Relaxed structures from a DFT study of CuCl (F-43m)

They can include metastable forms and reference structures, such as a clean host or a free molecule. Learned potentials proposed many of the starting structures, and made any amorphous part.

A crystal (1 Cl and 1 Cu atoms), relaxed in rev-vdW-DF2:
2
Lattice="1.903 1.0987 3.1075 -1.903 1.0987 3.1075 0 -2.1974 3.1075" pbc="T T T"
Cu 0 0 0.079
Cl 0 0 7.071

A crystal (CuCl), relaxed in rev-vdW-DF2:
{"group": "P6_3mc", "cell": {"a": 3.776, "c": 6.31}, "sites": [["Cl", "2b", "1/3", "2/3", 0.0047], ["Cu", "2b", "1/3", "2/3", 0.3703]]}

A crystal (CuCl), relaxed in rev-vdW-DF2:
{"group": "Pa-3", "cell": {"a": 6.536}, "sites": [["Cl", "8c", 0.1564, 0.1564, 0.1564], ["Cu", "8c", 0.1189, 0.6189, 0.8811]]}
